Relaxed structures from a DFT study of Al on Ta's site in a stack of monoclinic HfO2(001) between TaC(001) electrodes

They can include metastable forms and reference structures, such as a clean host or a free molecule. Learned potentials proposed many of the starting structures, and made any amorphous part.

A periodic cell (AlC65Hf60O120Ta64), relaxed in r2SCAN:
310
Lattice="11.465 0 0 0.1213 11.555 0 0.0955 0.932 28.1631" pbc="T T T"
Ta 11.404 0.48 0.023
C 10.909 2.723 0.036
C 3.875 3.564 0.008
C 8.343 4.515 0.026
Ta 3.414 5.736 0.035
Ta 5.202 8.566 0.029
Ta 9.796 9.397 0.003
C 9.195 0.073 0.063
Ta 4.275 1.345 0.065
Ta 8.827 2.342 0.09
Ta 1.638 3.161 0.081
Ta 6.107 3.962 0.087
Ta 7.973 6.665 0.064
Ta 0.89 7.589 0.058
C 4.897 10.718 0.074
Ta 7.129 11.217 0.084
Ta 10.545 4.993 0.211
Ta 5.66 6.26 2.134
C 11.384 0.497 2.221
Ta 2.123 0.929 2.194
C 4.333 1.371 2.22
Ta 6.554 1.827 2.194
C 1.695 3.154 2.233
Ta 3.916 3.594 2.232
C 10.54 4.95 2.239
C 3.496 5.82 2.206
C 7.903 6.724 2.215
C 0.875 7.608 2.218
Ta 3.072 8.053 2.207
C 5.298 8.494 2.196
Ta 7.532 8.949 2.152
C 9.717 9.396 2.203
Ta 0.444 9.847 2.209
C 2.667 10.267 2.199
C 7.093 11.159 2.235
Ta 9.319 11.588 2.243
C 8.753 2.276 2.258
Ta 10.949 2.669 2.274
C 6.112 4.046 2.253
Ta 8.279 4.511 2.304
Ta 1.342 5.385 2.262
Ta 10.131 7.215 2.252
Ta 4.874 10.702 2.253
C 2.134 0.934 4.431
Ta 4.364 1.368 4.44
C 3.913 3.598 4.433
Ta 10.554 4.953 4.429
Ta 3.507 5.837 4.435
C 5.701 6.273 4.441
Ta 7.888 6.743 4.435
C 10.121 7.165 4.448
Ta 0.881 7.61 4.448
C 3.085 8.043 4.408
Ta 5.301 8.489 4.434
C 7.505 8.941 4.433
C 0.468 9.834 4.422
Ta 2.661 10.256 4.449
C 4.875 10.711 4.431
Ta 7.087 11.15 4.446
C 9.302 11.612 4.444
Ta 11.407 0.507 4.466
C 6.545 1.827 4.453
Ta 8.724 2.264 4.483
C 10.966 2.723 4.493
Ta 1.705 3.162 4.451
Ta 6.106 4.056 4.469
C 8.333 4.504 4.5
C 1.284 5.38 4.456
Ta 9.721 9.387 4.46
C 4.346 1.374 6.647
Ta 3.888 3.628 6.633
Ta 8.345 4.521 6.592
Ta 1.266 5.324 6.647
Ta 10.073 7.207 6.644
Ta 3.136 7.999 6.603
C 5.303 8.483 6.646
Ta 0.444 9.884 6.627
C 2.684 10.265 6.644
Ta 4.915 10.697 6.606
C 7.096 11.173 6.641
Ta 9.322 11.6 6.639
C 11.404 0.499 6.673
Ta 2.141 0.987 6.661
Ta 6.547 1.867 6.714
C 8.761 2.284 6.701
Ta 10.974 2.676 6.706
C 1.709 3.157 6.681
C 6.114 4.051 6.673
C 10.528 4.945 6.737
C 3.496 5.823 6.668
Ta 5.746 6.268 6.74
C 7.92 6.712 6.707
C 0.871 7.608 6.658
Ta 7.501 8.926 6.715
C 9.715 9.398 6.66
Ta 2.682 10.182 8.707
Ta 0.068 0.469 8.839
Ta 4.298 1.275 8.813
Ta 8.82 2.118 8.846
Ta 5.909 3.978 8.828
Al 10.858 4.785 8.803
C 10.152 7.203 8.814
Ta 0.897 7.657 8.782
C 3.089 8.018 8.834
Ta 5.249 8.532 8.812
Ta 9.793 9.538 8.808
Ta 7.071 11.212 8.789
C 2.194 0.913 8.926
C 6.53 1.855 8.94
Ta 1.778 3.163 8.882
C 3.891 3.585 8.861
C 1.332 5.4 8.9
Ta 3.43 5.872 8.868
Ta 7.935 6.855 8.924
C 0.498 9.838 8.876
C 4.872 10.679 8.886
C 9.328 11.677 8.889
C 5.758 6.22 8.989
C 7.558 8.993 8.985
C 10.888 2.772 9.248
C 9.81 6.116 9.734
O 4.436 1.44 10.938
O 8.404 2.639 10.87
O 5.673 8.462 10.935
O 3.682 5.688 11.011
O 11.52 7.648 10.964
O 9.637 9.866 11
O 0.917 11.736 10.98
Hf 6.416 1.88 11.114
O 1.825 2.97 11.089
O 6.02 3.999 11.108
O 7.689 6.577 11.082
O 7.113 11.405 11.066
Hf 5.748 6.017 11.178
Hf 7.573 9.472 11.225
O 2.87 8.773 11.277
Hf 2.565 1.068 11.639
Hf 10.121 3.104 11.59
Hf 9.664 6.742 11.849
Hf 10.955 10.924 12.036
Hf 2.698 4.386 12.24
Hf 1.425 7.94 12.256
O 10.303 1.292 12.434
Hf 4.449 9.104 12.389
O 10.36 4.947 12.553
O 3.614 10.936 12.622
O 1.669 6.026 12.728
O 8.484 8.365 12.666
O 3.281 2.481 13.191
O 5.384 7.245 13.198
O 0.758 9.674 13.175
O 6.377 9.811 13.3
O 1.483 0.645 13.492
O 8.835 2.961 13.485
O 11.026 7.393 13.549
O 5.987 1.545 13.569
O 4.216 4.847 13.609
O 1.173 3.866 13.797
O 8.139 6.152 13.853
O 3.187 8.491 13.911
O 10.11 10.821 13.937
Hf 7.242 7.952 14.235
Hf 9.461 1.248 14.401
Hf 4.908 3.104 14.423
Hf 0.332 5.66 14.364
Hf 2.445 10.541 14.361
Hf 6.218 11.359 14.698
Hf 1.69 2.216 14.775
Hf 8.491 4.467 14.786
Hf 4.066 6.652 14.797
Hf 10.806 9.068 14.83
O 11.145 1.851 15.185
O 6.547 4.036 15.181
O 4.277 11.06 15.173
O 2.017 6.32 15.265
O 8.865 8.626 15.272
O 8.114 11.728 15.537
O 10.431 4.724 15.65
O 3.561 2.456 15.791
O 5.937 7.011 15.769
O 1.254 9.41 15.763
O 6.576 9.555 15.994
O 8.87 2.562 16.085
O 11.217 7.209 16.125
O 2.055 11.863 16.055
O 4.31 4.969 16.202
O 5.767 1.028 16.445
O 3.637 7.843 16.536
O 1.289 3.272 16.602
O 10.454 10.148 16.618
O 8.191 5.467 16.666
Hf 10.738 2.904 17.012
Hf 1.638 7.499 17.004
Hf 8.446 9.779 16.971
Hf 3.928 12.111 17.016
Hf 6.182 5.199 17.062
Hf 7.517 1.59 17.343
Hf 9.905 6.234 17.432
Hf 5.349 8.498 17.386
Hf 0.76 10.807 17.416
Hf 3.013 3.933 17.465
O 11.179 1.065 17.758
O 6.646 3.385 17.846
O 8.939 7.998 17.827
O 4.435 10.319 17.793
O 2.128 5.753 17.896
O 8.539 11.475 18.267
O 3.865 2.2 18.367
O 10.806 4.543 18.357
O 6.245 6.823 18.421
O 1.686 9.128 18.391
O 7.019 9.398 18.644
O 2.456 11.683 18.62
O 9.256 2.477 18.655
O 11.589 7.091 18.746
O 4.733 4.745 18.813
O 6.463 1.247 19.179
O 4.28 8.183 19.217
O 1.948 3.616 19.264
O 8.876 5.918 19.329
O 11.234 10.529 19.268
Hf 10.11 0.753 19.581
Hf 3.347 9.992 19.616
Hf 5.617 3.057 19.686
Hf 1.06 5.429 19.678
Hf 7.917 7.72 19.671
Hf 2.375 1.76 19.984
Hf 9.341 4.089 20.024
Hf 7.085 11.022 20.018
Hf 4.801 6.435 20.115
Hf 0.171 8.72 20.103
O 0.363 1.49 20.371
O 9.631 8.515 20.388
O 5.084 10.703 20.422
O 7.358 3.67 20.544
O 2.809 6.046 20.535
O 4.253 2.075 20.935
O 8.958 11.275 20.897
O 11.217 4.372 20.978
O 6.687 6.661 21.079
O 2.079 9.007 21.053
O 9.569 2.191 21.246
O 2.781 11.473 21.192
O 7.335 9.175 21.273
O 0.559 6.819 21.381
O 5.154 4.474 21.532
O 2 2.78 21.838
O 4.401 7.59 21.831
O 6.719 12.178 21.871
O 9.021 4.935 21.973
O 11.249 9.714 21.988
Hf 11.452 2.473 22.246
Hf 4.701 11.801 22.188
Hf 2.454 7.172 22.317
Hf 9.197 9.491 22.266
Hf 7.07 4.747 22.375
Hf 8.293 1.428 22.633
Hf 3.66 3.467 22.617
Hf 10.788 5.711 22.706
Hf 1.547 10.523 22.669
O 9.639 7.463 22.789
Hf 6.139 8.146 22.761
O 3.13 5.418 23.145
O 0.583 12.275 23.078
O 5.287 10.081 23.168
O 4.535 1.862 23.513
O 7.243 3.041 23.502
O 9.152 11.289 23.471
O 0.219 4.035 23.561
O 6.933 6.342 23.713
O 2.426 8.83 23.723
O 3.229 11.418 23.694
O 9.935 2.15 23.855
O 7.84 8.999 23.88
O 1.04 6.658 24.052
O 4.967 7.921 24.422
O 2.773 3.325 24.529
O 9.821 5.392 24.611
Hf 8.803 7.125 24.636
O 0.6 10.343 24.6
Hf 4.066 9.77 24.798
Hf 10.707 11.813 24.807
Hf 2.268 5.238 25.031
Hf 3.264 1.458 25.18
Hf 0.695 8.437 25.153
O 10.309 8.167 25.276
Hf 10.633 3.553 25.406
Hf 6.792 2.724 25.911
Hf 5.692 6.688 25.882
Hf 7.629 10.159 25.872
O 7.266 12.175 25.922
O 11.384 1.663 25.983
O 6.22 4.769 26.002
O 3.613 6.338 25.995
O 4.784 2.156 26.116
O 8.777 3.178 26.134
O 0.92 4.36 26.134
O 7.578 7.741 26.109
O 5.599 9.805 26.066
O 9.639 10.64 26.057
O 3.134 11.177 26.081
C 2.23 1.879 27.994
C 6.668 2.747 28.128
C 5.751 7.142 28.061
C 10.211 8.091 28.149
C 3.191 8.969 28.066
C 7.617 9.909 28.073
C 0.571 10.774 28.08
Ta 2.742 11.209 28.146
C 1.346 6.307 28.158

A periodic cell (C65Hf60O120Ta65), relaxed in r2SCAN:
310
Lattice="11.465 0 0 0.1213 11.555 0 0.0955 0.932 28.1631" pbc="T T T"
Ta 11.43 0.474 0.025
C 10.942 2.719 0.035
C 3.898 3.556 0.006
C 8.375 4.508 0.008
C 1.28 5.369 0.008
Ta 3.439 5.72 0.043
C 10.143 7.155 0.02
Ta 5.238 8.572 0.029
Ta 9.823 9.386 0.01
C 9.218 0.063 0.065
Ta 4.297 1.343 0.064
Ta 8.851 2.343 0.093
Ta 1.658 3.155 0.087
Ta 6.153 3.954 0.087
Ta 7.996 6.666 0.07
Ta 0.926 7.584 0.06
C 4.924 10.707 0.077
Ta 7.167 11.209 0.089
Ta 10.568 4.989 0.213
Ta 5.692 6.235 2.137
C 11.412 0.489 2.22
Ta 2.142 0.917 2.198
C 4.365 1.364 2.215
Ta 6.602 1.84 2.2
C 1.723 3.147 2.226
Ta 3.971 3.583 2.236
C 3.528 5.811 2.212
C 7.936 6.713 2.237
C 0.907 7.598 2.23
Ta 3.116 8.046 2.212
C 5.331 8.485 2.197
Ta 7.56 8.913 2.159
C 9.746 9.383 2.217
Ta 0.476 9.833 2.218
C 2.701 10.256 2.198
C 7.127 11.151 2.231
Ta 9.357 11.567 2.246
C 8.783 2.27 2.261
Ta 10.956 2.654 2.268
C 6.145 4.04 2.265
Ta 8.297 4.523 2.27
C 10.566 4.943 2.253
Ta 1.372 5.385 2.264
Ta 10.161 7.216 2.284
Ta 4.904 10.708 2.255
C 2.166 0.927 4.422
Ta 4.384 1.363 4.422
Ta 1.725 3.162 4.44
C 3.947 3.59 4.438
Ta 3.544 5.829 4.433
C 3.123 8.033 4.405
Ta 5.34 8.481 4.446
C 0.496 9.822 4.444
Ta 2.693 10.239 4.446
C 4.906 10.701 4.426
Ta 7.115 11.135 4.442
C 9.329 11.605 4.447
Ta 11.445 0.498 4.452
C 6.574 1.824 4.452
Ta 8.769 2.272 4.484
C 10.997 2.708 4.476
Ta 6.174 4.055 4.473
C 8.369 4.498 4.517
Ta 10.568 4.92 4.47
C 1.32 5.371 4.459
C 5.739 6.261 4.452
Ta 7.922 6.719 4.461
C 10.16 7.16 4.496
Ta 0.93 7.589 4.478
C 7.54 8.927 4.452
Ta 9.745 9.392 4.474
Ta 2.209 0.992 6.633
C 4.378 1.373 6.635
Ta 3.952 3.591 6.641
Ta 1.348 5.318 6.648
Ta 10.124 7.188 6.645
Ta 3.145 7.991 6.593
C 2.705 10.256 6.641
Ta 4.964 10.721 6.596
C 7.124 11.154 6.642
Ta 9.294 11.568 6.641
C 11.435 0.488 6.662
Ta 6.536 1.853 6.702
C 8.787 2.276 6.69
Ta 11.014 2.664 6.682
C 1.751 3.148 6.666
C 6.179 4.048 6.688
C 10.591 4.915 6.684
C 3.555 5.811 6.669
Ta 5.795 6.236 6.749
C 7.953 6.726 6.727
C 0.913 7.596 6.676
C 5.34 8.482 6.652
C 9.746 9.387 6.692
Ta 0.429 9.86 6.652
Ta 8.386 4.565 6.766
Ta 7.591 8.898 6.756
Ta 1.007 7.619 8.749
Ta 2.689 10.214 8.682
Ta 0.057 0.52 8.83
Ta 4.309 1.29 8.817
Ta 8.811 2.151 8.816
Ta 6.051 3.974 8.849
Ta 10.707 4.782 8.806
C 3.095 8.028 8.809
Ta 5.256 8.539 8.804
Ta 7.071 11.198 8.804
C 2.214 0.913 8.895
C 6.529 1.809 8.937
Ta 1.804 3.171 8.872
C 3.936 3.577 8.874
Ta 3.484 5.821 8.861
Ta 9.811 9.633 8.895
C 0.518 9.773 8.933
C 4.883 10.695 8.854
C 9.376 11.643 8.872
C 1.294 5.401 8.974
C 5.724 6.239 9.026
Ta 7.852 6.673 8.987
C 7.614 8.959 8.993
C 10.99 2.708 9.091
C 8.406 4.511 9.081
C 9.126 5.057 10.265
O 11.055 7.419 10.834
O 4.404 1.408 10.926
O 8.37 2.305 10.911
O 5.57 8.592 10.883
O 0.871 11.813 10.944
O 3.668 5.636 11.016
O 9.631 9.969 11.038
O 7.038 11.314 11.037
O 1.838 2.989 11.056
O 7.49 6.917 11.092
Hf 6.397 1.782 11.177
O 6.065 3.972 11.19
Hf 7.547 9.357 11.2
Hf 5.666 5.938 11.291
O 2.728 8.451 11.41
Hf 2.526 1.079 11.632
Hf 9.843 3.272 11.705
Hf 9.376 6.585 11.943
Hf 1.01 7.853 12.076
Hf 10.935 11.044 12.072
Hf 2.613 4.393 12.262
Hf 4.321 9.048 12.346
O 10.313 1.399 12.498
O 3.491 10.87 12.521
O 1.473 6.015 12.627
O 8.515 8.402 12.717
O 10.191 4.926 12.989
O 5.343 7.211 13.132
O 0.696 9.637 13.117
O 3.245 2.485 13.184
O 6.322 9.781 13.332
O 1.443 0.639 13.476
O 5.949 1.541 13.522
O 8.633 2.936 13.471
O 10.926 7.391 13.547
O 4.181 4.871 13.577
O 8.01 6.171 13.748
O 1.206 3.914 13.873
O 10.109 10.87 13.979
O 3.346 8.604 14.101
Hf 7.182 8.031 14.246
Hf 2.425 10.512 14.349
Hf 9.434 1.282 14.409
Hf 4.896 3.144 14.399
Hf 0.282 5.683 14.405
Hf 8.525 4.524 14.734
Hf 6.194 11.366 14.687
Hf 1.676 2.204 14.777
Hf 4.046 6.7 14.795
Hf 10.765 9.086 14.808
O 6.549 4.069 15.139
O 4.241 11.157 15.113
O 11.123 1.904 15.181
O 2.015 6.391 15.207
O 8.832 8.626 15.284
O 8.094 11.751 15.538
O 10.424 4.742 15.732
O 5.921 7.052 15.745
O 1.219 9.414 15.739
O 3.559 2.475 15.777
O 6.556 9.579 15.995
O 2.03 11.863 16.046
O 8.855 2.601 16.076
O 11.199 7.205 16.108
O 4.307 4.971 16.177
O 5.758 1.03 16.444
O 1.289 3.238 16.632
O 8.175 5.532 16.595
O 3.631 7.789 16.614
O 10.436 10.138 16.622
Hf 3.791 0.575 16.997
Hf 10.73 2.914 17.021
Hf 6.182 5.207 17.022
Hf 1.623 7.507 16.995
Hf 8.434 9.787 16.979
Hf 7.511 1.602 17.328
Hf 9.896 6.234 17.433
Hf 5.339 8.506 17.39
Hf 0.744 10.81 17.405
Hf 3.015 3.937 17.454
O 11.151 1.055 17.744
O 6.645 3.405 17.826
O 8.936 8.007 17.831
O 4.408 10.325 17.76
O 2.082 5.737 17.856
O 8.531 11.485 18.267
O 3.866 2.204 18.358
O 10.802 4.547 18.38
O 6.241 6.827 18.405
O 1.682 9.134 18.378
O 7.012 9.407 18.644
O 2.443 11.696 18.61
O 9.25 2.484 18.652
O 11.581 7.101 18.736
O 4.722 4.755 18.798
O 6.467 1.265 19.172
O 4.304 8.212 19.239
O 1.966 3.63 19.275
O 8.851 5.911 19.308
O 11.23 10.532 19.267
Hf 10.106 0.757 19.575
Hf 3.34 10.006 19.603
Hf 5.614 3.07 19.672
Hf 1.054 5.431 19.667
Hf 7.912 7.725 19.664
Hf 2.376 1.766 19.976
Hf 9.341 4.092 20.025
Hf 7.084 11.036 20.013
Hf 4.803 6.441 20.103
Hf 0.168 8.723 20.098
O 0.36 1.503 20.357
O 9.629 8.508 20.39
O 5.081 10.725 20.402
O 7.355 3.676 20.537
O 2.807 6.074 20.505
O 4.258 2.081 20.928
O 8.959 11.279 20.898
O 11.221 4.374 20.982
O 2.08 9.013 21.043
O 6.689 6.664 21.074
O 9.568 2.195 21.244
O 2.78 11.477 21.185
O 7.334 9.179 21.271
O 0.559 6.821 21.372
O 5.153 4.48 21.521
O 2.004 2.77 21.841
O 4.406 7.58 21.836
O 6.721 12.177 21.868
O 9.022 4.949 21.966
O 11.252 9.715 21.983
Hf 11.455 2.472 22.241
Hf 4.703 11.802 22.18
Hf 2.456 7.176 22.303
Hf 9.199 9.491 22.263
Hf 7.072 4.747 22.367
Hf 8.298 1.424 22.632
Hf 3.665 3.465 22.608
Hf 10.798 5.709 22.703
Hf 1.552 10.521 22.664
O 9.658 7.47 22.799
Hf 6.144 8.142 22.756
O 3.122 5.414 23.123
O 0.582 12.27 23.069
O 5.29 10.077 23.159
O 4.544 1.86 23.506
O 7.251 3.041 23.497
O 9.154 11.286 23.475
O 0.23 4.031 23.557
O 6.94 6.338 23.711
O 2.437 8.83 23.716
O 3.234 11.417 23.692
O 9.944 2.148 23.852
O 7.85 8.994 23.88
O 1.048 6.66 24.045
O 4.981 7.917 24.425
O 2.796 3.328 24.531
O 9.828 5.382 24.605
Hf 8.815 7.117 24.634
O 0.605 10.338 24.595
Hf 4.079 9.767 24.794
Hf 10.717 11.813 24.805
Hf 2.285 5.242 25.021
Hf 3.283 1.458 25.177
Hf 0.703 8.434 25.151
O 10.322 8.139 25.307
Hf 10.653 3.551 25.403
Hf 6.817 2.722 25.911
Hf 5.712 6.686 25.886
Hf 7.652 10.152 25.867
O 7.29 12.167 25.922
O 11.407 1.658 25.979
O 6.246 4.766 26.006
O 3.634 6.328 25.996
O 4.808 2.146 26.114
O 8.801 3.163 26.132
O 0.936 4.373 26.126
O 7.598 7.738 26.111
O 5.618 9.796 26.064
O 9.663 10.628 26.061
O 3.158 11.176 26.081
C 2.259 1.874 27.991
C 6.695 2.736 28.127
C 5.779 7.139 28.07
C 3.216 8.964 28.074
C 7.643 9.906 28.072
C 0.595 10.76 28.085
Ta 2.773 11.196 28.146
